Relaxed structures: amorphous Zn77Ge23 oxide

A learned potential made each cell by melting and quenching, and DFT then relaxed it at 0 K.

A cell of the glass, with its volume free (Ge10O54Zn34), relaxed in r2SCAN+rVV10:
98
Lattice="10.5957 0 0 0 10.5957 0 0 0 10.5957" pbc="T T T"
O 6.75 0.937 0.409
O 9.436 6.505 0.421
Zn 3.032 6.06 0.544
O 4.502 10.383 0.468
Zn 0.29 7.8 0.684
Ge 5.998 5.13 1.046
Zn 0.291 0.397 1.233
O 5.661 3.401 1.231
Zn 9.248 4.72 1.214
Ge 1.479 3.108 1.334
Zn 6.142 9.643 1.284
Zn 8.118 7.437 1.521
O 2.77 4.19 1.612
O 1.8 1.405 1.697
O 4.672 6.069 1.725
O 1.651 6.935 1.671
Ge 6.488 1.988 1.834
O 10.151 9.38 1.915
O 7.437 5.505 2.007
Zn 3.541 0.187 2.228
O 0.021 3.664 2.163
O 8.064 1.883 2.598
O 6.865 8.496 2.634
O 3.533 8.683 2.639
O 5.402 1.044 2.844
Zn 5.126 7.584 2.865
Zn 3.746 4.398 3.193
O 9.601 7.039 3.228
Ge 2.332 7.508 3.185
Ge 10.084 8.669 3.53
Zn 7.141 5.113 3.951
O 3.063 0.338 4.131
Zn 0.318 3.596 4.08
O 5.393 4.341 4.118
O 2.767 6.099 4.14
O 1.189 8.612 4.099
Ge 8.52 2.259 4.275
O 8.654 3.991 4.383
O 2.359 3.282 4.457
O 10.188 1.749 4.556
Zn 7.02 8.32 4.677
Zn 5.672 0.883 4.777
O 5.204 7.383 4.763
O 9.039 9.32 4.835
Ge 2.924 1.768 5.147
Zn 9.684 6.242 5.065
O 7.756 6.526 5.21
Zn 4.746 5.677 5.339
O 7.439 1.574 5.474
Zn 2.199 9.676 5.512
O 0.341 4.856 5.558
O 5.928 9.739 5.603
O 4.477 1.973 5.933
Zn 2.198 4.959 5.853
O 1.896 0.91 6.343
Zn 4.665 8.356 6.401
Zn 0.004 1.484 6.458
O 10.457 7.48 6.524
Ge 9.464 8.89 6.594
O 2.807 8.439 6.793
O 3.808 5.064 6.872
Zn 7.088 5.901 6.891
Zn 6.723 10.216 7.216
O 10.248 10.321 7.204
Zn 7.651 2.427 7.254
Zn 10.091 4.544 7.268
Zn 4.703 3.313 7.376
O 6.536 3.991 7.49
O 9.593 2.682 7.629
O 5.716 7.103 7.632
O 8.02 8.756 7.571
O 2.072 3.081 7.657
O 8.643 5.591 8.046
Zn 1.729 7.468 8.085
Zn 2.699 1.327 8.253
O 0.923 5.534 8.414
O 7.135 0.953 8.543
Zn 4.417 6.066 8.629
O 5.299 9.728 8.709
O 4.488 1.959 8.909
Ge 1.949 4.203 8.972
Zn 6.606 8.017 9.035
Zn 0.45 10.084 8.95
Zn 9.677 6.751 9.072
Zn 7.453 4.451 9.195
O 0.307 8.202 9.37
O 2.196 10.557 9.412
Ge 5.492 0.709 9.595
Zn 9.729 2.482 9.602
O 3.19 7.354 9.575
O 3.441 4.703 9.687
Zn 3.518 9.206 9.705
Zn 8.232 10.433 9.916
O 6.169 5.716 10.003
O 9.926 0.627 10.183
O 0.976 3.269 10.198
O 8.442 3.531 10.506
O 7.44 8.781 10.552

A cell of the glass, with its volume free (Ge10O54Zn34), relaxed in r2SCAN+rVV10:
98
Lattice="10.5952 0 0 0 10.5952 0 0 0 10.5952" pbc="T T T"
Zn 5.856 6.93 0.049
Ge 1.675 9.947 0.068
O 7.076 2.735 0.233
O 9.965 3.922 0.232
O 10.499 10.236 0.203
O 7.699 6.153 0.273
Ge 5.535 1.962 0.43
O 4.195 5.991 0.377
Zn 2.472 7.051 0.644
O 2.466 0.802 0.846
Zn 8.835 2.039 0.795
Ge 7.559 9.382 0.857
O 4.433 3.128 1.184
O 6.193 8.399 1.332
O 9.005 8.359 1.299
O 5.617 0.61 1.554
O 1.199 8.893 1.719
O 8.326 0.152 1.771
Ge 10.203 4.274 1.938
Ge 10.169 9.701 2.05
Zn 3.824 0.204 2.102
Zn 7.91 6.325 2.171
Zn 1.565 1.946 2.323
Zn 4.427 5.742 2.321
O 3.524 7.437 2.329
O 9.068 3.033 2.512
O 1.248 3.849 2.453
O 9.805 5.854 2.58
O 0.229 0.659 2.771
O 6.27 5.435 3.016
Zn 5.019 8.524 2.996
Zn 4.74 3.068 3.118
Zn 6.976 0.726 3.202
Zn 2.063 8.126 3.344
O 3.222 1.721 3.509
O 3.259 9.705 3.661
O 3.814 4.63 3.805
O 9.868 9.038 3.808
O 6.242 9.722 3.947
O 6.385 2.454 3.998
Zn 1.894 4.85 4.033
O 7.894 7.158 4.017
Zn 10.056 6.966 4.249
Zn 8.379 2.828 4.299
Ge 6.41 6.37 4.527
Zn 7.953 9.033 4.545
O 1.455 6.735 4.567
Zn 10.413 0.306 4.663
O 5.037 7.412 4.743
Ge 3.062 0.486 4.787
O 8.555 0.871 4.792
O 9.296 4.253 5.326
O 1.619 3.532 5.503
O 1.526 0.295 5.618
Zn 4.472 4.713 5.564
Zn 5.638 1.938 5.672
O 4.45 0.457 5.842
Zn 5.196 9.159 5.82
O 6.476 5.465 6.07
O 9.389 7.011 6.131
Ge 0.085 3.721 6.31
Zn 2.399 7.153 6.299
Zn 8.031 0.178 6.533
O 7.044 9.114 6.522
O 4.434 3.123 6.653
Zn 8.393 5.441 6.705
O 3.509 8.767 6.862
O 10.021 2.2 6.961
O 3.526 5.73 6.961
O 7.19 1.834 7.31
Zn 2.613 4.011 7.342
O 9.653 9.817 7.339
Zn 1.826 9.891 7.287
Ge 9.976 8.032 7.419
O 1.105 8.039 7.521
O 0.579 4.772 7.625
Zn 5.27 5.912 7.82
Ge 8.673 2.547 8.069
Zn 5.555 2.735 8.18
O 8.363 4.257 8.265
Zn 7.229 8.464 8.346
Zn 3.886 8.512 8.691
O 8.973 7.507 8.764
O 5.58 7.556 8.792
O 1.759 0.167 8.987
O 5.628 4.463 9.049
Zn 9.46 10.396 9.194
O 2.459 3.553 9.268
O 4.775 1.52 9.491
O 9.161 1.669 9.47
Zn 2.776 1.689 9.551
Zn 0.725 4.639 9.582
O 7.578 9.803 9.76
Zn 7.408 4.493 10.01
Zn 3.974 4.315 10.183
O 2.941 8.746 10.295
O 0.854 6.316 10.544
Zn 9.644 6.94 10.562

A cell of the glass, with its volume free (Ge10O54Zn34), relaxed in r2SCAN+rVV10:
98
Lattice="10.6621 0 0 0 10.6621 0 0 0 10.6621" pbc="T T T"
O 7.866 3.449 0.058
O 5.879 5.426 0.236
O 8.49 6.593 0.239
O 10.248 2.182 0.444
O 0.508 5.178 0.591
Zn 3.976 5.573 0.625
Ge 6.769 6.926 0.598
O 4.741 2.711 0.783
Zn 2.104 8.335 0.769
O 0.13 8.654 0.866
Zn 9.427 3.963 1
O 2.006 1.793 1.065
O 3.304 9.893 1.114
Zn 6.375 3.567 1.332
Zn 9.801 7.076 1.546
O 3.82 7.243 1.549
O 6.297 10.346 1.61
Zn 5.023 8.885 1.707
Ge 3.341 2.625 1.82
O 2.814 4.348 1.858
O 6.61 7.441 2.247
Zn 10.568 1.412 2.277
Ge 1.244 5.122 2.367
O 1.576 6.879 2.409
O 8.987 0.199 2.546
O 10.108 4.692 2.696
Zn 10.327 9.36 2.812
O 6.955 4.452 2.852
Zn 2.905 10.492 2.894
Ge 7.281 0.15 2.994
O 0.989 10.623 3.203
O 3.562 1.808 3.327
Ge 3.177 7.267 3.319
O 9.77 7.608 3.39
Zn 6.071 5.962 3.529
O 6.496 1.62 3.589
O 0.777 2.622 3.586
O 4.119 8.791 3.615
O 4.102 5.907 3.978
O 1.41 5.003 4.185
Zn 7.251 3.291 4.325
O 7.123 9.635 4.305
Ge 10.433 3.889 4.366
Zn 8.171 7.94 4.396
Zn 4.834 1.285 4.704
Zn 1.369 1.162 4.75
O 9.09 2.749 4.753
O 2.116 7.734 4.87
Zn 0.145 6.893 5.044
O 6.605 7.014 5.046
O 2.986 0.061 5.092
Zn 3.098 4.806 5.132
Zn 5.596 8.661 5.059
O 10.082 5.069 5.66
Ge 2.807 9.129 5.832
O 6.826 4.234 5.979
O 9.346 7.816 6.036
O 5.518 1.2 6.427
Zn 9.347 1.752 6.393
O 0.762 1.727 6.498
O 4.376 8.854 6.603
O 3.203 3.873 6.683
Zn 6.53 6.165 6.739
Zn 8.687 4.453 6.824
O 9.465 10.556 6.751
O 1.538 9.204 7.034
Zn 6.464 2.683 7.101
Ge 8.796 9.015 7.198
O 7.081 8.92 7.418
Zn 5.707 10.276 7.434
Zn 2.139 2.583 7.496
Zn 0.571 0.108 7.584
O 8.423 2.684 7.821
O 5.05 6.326 7.898
Zn 4.19 4.687 8.098
O 7.925 5.67 8.153
Zn 1.169 7.984 8.472
O 5.539 3.384 8.688
O 0.467 6.171 8.655
O 9.79 8.53 8.658
Zn 4.529 7.8 8.872
Zn 9.215 6.703 9.036
O 0.863 3.351 9.078
O 2.761 1.602 9.155
O 5.103 0.065 9.27
Zn 6.927 4.556 9.355
O 0.634 0.274 9.52
O 2.769 8.396 9.506
Zn 4.7 1.954 9.588
Ge 1.265 4.987 9.641
Zn 8.611 1.954 9.656
O 2.993 5.126 9.686
O 8.309 0.11 9.85
Zn 3.231 10.334 9.853
Ge 1.152 1.858 10.154
O 5.98 8.186 10.288
Zn 9.839 9.793 10.305
Zn 6.635 10.111 10.341

A cell of the glass, with its volume free (Ge11O57Zn35), relaxed in r2SCAN+rVV10:
103
Lattice="10.877 0 0 0 10.877 0 0 0 10.877" pbc="T T T"
O 1.152 10.566 0.051
Ge 8.151 9.159 0.457
Zn 3.018 10.154 0.586
O 8.295 0.004 0.679
O 10.836 4.322 0.708
Zn 0.804 5.998 0.742
Zn 3.749 2.592 0.787
O 5.536 6.168 0.75
Zn 5.254 8.175 0.769
O 4.302 0.699 0.927
O 0.591 7.889 1.105
Zn 9.047 3.818 1.203
O 2.703 6.273 1.448
Zn 0.767 2.632 1.494
O 8.221 7.979 1.79
O 6.647 1.669 1.878
Zn 7.017 6.435 1.982
O 6.047 9.531 1.974
Ge 5.515 0.313 2.175
Zn 4.239 5.434 2.165
Zn 9.139 0.636 2.276
O 9.895 2.415 2.415
O 4.459 3.515 2.449
Zn 2.114 7.858 2.404
O 7.89 4.771 2.468
O 2.697 9.697 2.505
O 2.003 1.716 2.839
O 10.778 10.506 2.824
Zn 6.458 3.383 2.915
Ge 1.577 0.015 3.151
O 5.499 6.555 3.293
Zn 7.738 8.845 3.461
Zn 9.095 5.71 3.678
O 4.895 0.603 3.808
Zn 3.754 2.26 3.792
O 8.228 10.673 3.842
O 10.777 4.848 3.972
O 1.273 7.305 4.083
Zn 10.414 2.895 4.279
O 8.467 7.193 4.593
O 6.777 2.941 4.722
Zn 10.107 10.751 4.742
Zn 7.683 1.324 4.936
Ge 1.106 5.782 4.903
Ge 5.581 7.179 4.9
O 1.483 10.614 4.901
O 6.422 8.762 4.988
O 2.629 4.871 5.161
Zn 0.922 8.71 5.34
Zn 5.372 10.398 5.326
O 3.994 7.68 5.431
O 9.588 1.617 5.469
O 3.268 2.112 5.667
O 0.643 3.189 6.027
O 6.165 6.016 6.079
O 10.077 9.333 6.079
Ge 2.356 3.471 6.246
Zn 8.137 9.2 6.161
Zn 6.896 3.776 6.408
Zn 8.172 6.486 6.376
O 7.06 0.015 6.479
Zn 2.465 0.411 6.464
O 0.454 6.112 6.523
O 4.05 10.197 6.73
O 1.97 8.587 6.922
Zn 10.407 4.517 7.081
O 8.515 4.792 7.118
Ge 3.714 8.362 7.052
Zn 10.442 1.757 7.302
O 5.123 3.73 7.393
Zn 4.898 5.639 7.57
O 7.609 2.454 7.741
O 8.053 7.97 7.69
O 1.091 0.599 7.793
Zn 10.777 9.811 7.868
Ge 7.689 0.75 7.985
O 2.559 3.642 8.016
O 3.509 6.835 8.084
Zn 1.379 6.962 8.076
O 5.349 8.681 8.057
O 9.334 0.301 8.266
Ge 4.139 2.936 8.607
O 10.443 3.317 8.63
Zn 4.94 10.595 8.556
O 3.735 1.236 8.782
Ge 6.691 7.744 8.75
Zn 8.549 3.715 8.889
O 6.357 6.04 8.918
O 0.798 8.57 9.064
O 6.568 0.448 9.324
Zn 1.735 1.023 9.533
Zn 1.03 3.958 9.748
O 1.508 5.845 9.716
O 4.638 3.565 10.172
Zn 3.058 6.877 10.266
O 6.802 8.534 10.339
O 9.487 8.839 10.284
Zn 6.17 4.786 10.428
O 7.704 3.485 10.625
O 3.734 8.619 10.607
Ge 0.317 9.003 10.672
O 1.945 2.502 10.798
Zn 7.135 1.548 10.854

A cell of the glass, with its volume free (Ge10O54Zn34), relaxed in r2SCAN+rVV10:
98
Lattice="10.6473 0 0 0 10.6473 0 0 0 10.6473" pbc="T T T"
O 1.843 5.68 0.078
Ge 10.456 9.825 0.149
Ge 5.231 10.537 0.083
O 6.9 9.974 0.356
O 8.148 1.899 0.594
Zn 6.657 3.038 0.555
O 8.226 4.637 0.571
O 1.257 8.952 0.558
Zn 2.052 3.801 0.687
Zn 6.116 7.975 1.142
Zn 9.649 3.144 1.236
O 9.753 6.863 1.301
Ge 0.801 6.15 1.416
O 5.434 6.138 1.417
O 4.613 0.613 1.538
Zn 2.628 0.864 1.499
Zn 8.069 0.249 1.7
O 9.852 10.249 1.738
O 0.336 4.543 1.994
Zn 7.061 5.158 2.047
O 2.552 2.676 2.145
O 5.98 3.534 2.396
O 1.69 7.187 2.487
Zn 0.866 9.045 2.56
O 7.314 8.35 2.68
Zn 4.597 5.101 2.767
Zn 5.492 1.753 2.865
O 1.782 0.027 3.07
O 9.572 2.414 3.122
Zn 8.928 7.262 3.263
O 7.026 0.478 3.397
O 2.904 4.871 3.515
O 7.993 5.555 3.648
Zn 0.342 1.107 3.86
Ge 2.802 3.121 3.927
Zn 10.496 3.987 3.859
O 4.858 9.195 3.852
Ge 6.557 9.398 3.896
O 10.349 8.338 3.977
Zn 3.441 10.439 4.085
O 4.058 1.788 4.178
Zn 1.141 6.838 4.263
Zn 8.223 1.808 4.391
O 5.392 5.584 4.613
O 1.238 2.7 4.704
O 10.422 5.576 4.789
Ge 6.982 4.954 4.968
O 9.624 0.616 5.302
O 7.032 3.163 5.256
Zn 3.603 5.603 5.418
O 7.517 9.036 5.355
Zn 9.578 9.298 5.44
O 3.428 3.7 5.724
O 2.262 6.87 5.831
Zn 5.06 2.54 5.893
O 2.633 10.19 5.873
O 5.426 0.488 6.18
Zn 0.2 6.06 6.543
O 7.521 5.495 6.56
Zn 1.897 3.152 6.76
Zn 7.815 7.374 6.806
O 9.738 7.78 6.77
Zn 2.388 8.47 6.814
Zn 6.911 10.229 6.91
Ge 3.892 0.124 6.978
Zn 9.754 1.248 7.139
Zn 7.329 3.739 7.536
O 3.456 1.676 7.623
O 0.836 1.869 7.744
O 5.514 3.264 7.68
O 1.122 4.824 7.69
O 6.673 8.488 7.889
O 8.32 0.147 8.04
O 3.841 9.381 8.045
O 8.905 2.935 8.149
O 1.664 7.924 8.543
Zn 10.431 7.749 8.581
Zn 5.035 7.916 8.638
Zn 10.327 4.114 8.818
Zn 2.27 6.003 8.795
O 4.181 6.261 8.779
Ge 4.455 2.579 8.963
O 9.663 5.956 9.181
O 5.358 1.041 9.416
Zn 7.699 9.148 9.38
Zn 8.569 1.442 9.451
Ge 1.332 1.728 9.452
O 2.769 3.045 9.539
O 10.478 0.566 9.718
Zn 2.631 9.14 9.826
O 9.453 8.685 9.92
O 2.421 0.532 10.226
O 5.177 3.638 10.267
Zn 4.938 5.537 10.311
O 7.224 7.154 10.315
O 0.373 3.004 10.371
Ge 8.687 6.259 10.594
O 4.558 8.889 10.556

A cell of the glass, with its volume free (Ge10O54Zn34), relaxed in r2SCAN+rVV10:
98
Lattice="10.6064 0 0 0 10.6064 0 0 0 10.6064" pbc="T T T"
Zn 4.875 7.745 0.091
Zn 6.226 1.08 0.46
Ge 8.591 9.032 0.591
O 8.198 7.349 0.664
O 1.292 8.295 0.738
Ge 5.827 4.472 0.851
O 7.53 10.336 0.966
Ge 8.659 2.683 1.087
Zn 3.178 3.616 1.054
O 4.387 1.272 1.218
O 9.77 4.01 1.206
O 5.467 6.236 1.221
Ge 3.448 10.405 1.198
O 6.891 2.816 1.339
Zn 8.909 5.707 1.317
O 2.535 5.518 1.505
Zn 0.777 1.399 1.569
O 4.449 9.016 1.584
O 9.713 9.236 2.055
O 2.033 0.02 2.231
O 9.449 1.497 2.207
O 1.709 2.951 2.166
O 4.781 3.947 2.288
Ge 0.388 8.008 2.302
O 10.398 6.382 2.401
Zn 0.981 4.84 2.526
O 7.577 5.207 2.723
Zn 6.447 6.879 2.763
Zn 5.169 2.203 3.024
Zn 3.785 5.621 3.033
Zn 8.189 10.428 2.962
Zn 5.523 9.592 3.157
O 6.385 0.715 3.294
O 7.198 8.574 3.35
O 1.309 8.167 3.751
Zn 2.259 9.845 3.975
Zn 9.933 1.889 4.054
Zn 2.374 2.92 4.065
O 2.319 4.851 4.222
O 5.017 6.567 4.159
Ge 7.812 4.467 4.281
O 4.107 9.732 4.482
O 3.964 2.072 4.645
O 6.541 3.323 4.624
O 9.311 3.639 4.74
O 8.747 0.519 4.839
Zn 7.022 1.406 4.976
O 0.917 2.121 5.145
Zn 7.75 8.151 5.104
Zn 4.325 8.032 5.335
O 7.738 5.853 5.386
O 1.319 10.01 5.684
Zn 0.892 7.977 5.767
Zn 4.135 0.416 5.942
Zn 4.917 3.243 5.88
Zn 2.639 5.418 6.015
Zn 5.861 6.082 5.977
O 9.473 8.285 6.054
O 2.739 7.363 6.246
O 6.195 7.986 6.256
Ge 1.286 0.964 6.446
O 5.753 1.461 6.479
Zn 9.174 10.148 6.537
Zn 9.497 2.911 6.55
Zn 9.124 6.359 6.591
O 0.387 5.931 6.69
O 4.759 4.853 6.847
O 10.307 1.046 7.289
O 2.735 1.37 7.309
O 7.76 2.852 7.541
O 4.278 9.673 7.508
O 7.628 10.467 7.71
O 2.388 4.465 7.803
Ge 6.812 1.405 7.918
Zn 6.128 9.074 7.853
Zn 3.058 8.206 7.999
O 10.264 3.618 8.246
Ge 0.781 4.994 8.154
O 8.672 6.163 8.442
O 1.185 8.719 8.51
Zn 3.852 0.535 8.727
Zn 4.069 5.03 8.7
Zn 10.115 7.453 8.923
Zn 8.357 4.094 8.998
Zn 10.19 1.687 9.119
O 5.641 1.281 9.219
O 3.649 6.909 9.364
O 0.62 5.964 9.606
Zn 7.221 6.725 9.61
O 6.32 8.356 9.581
O 9.723 9.159 9.835
O 8.588 2.169 10.01
Ge 1.019 9.589 10.038
O 2.892 10.09 10.132
O 4.529 3.987 10.268
O 7.202 4.897 10.335
O 0.631 0.695 10.363
Zn 2.191 6.569 10.601
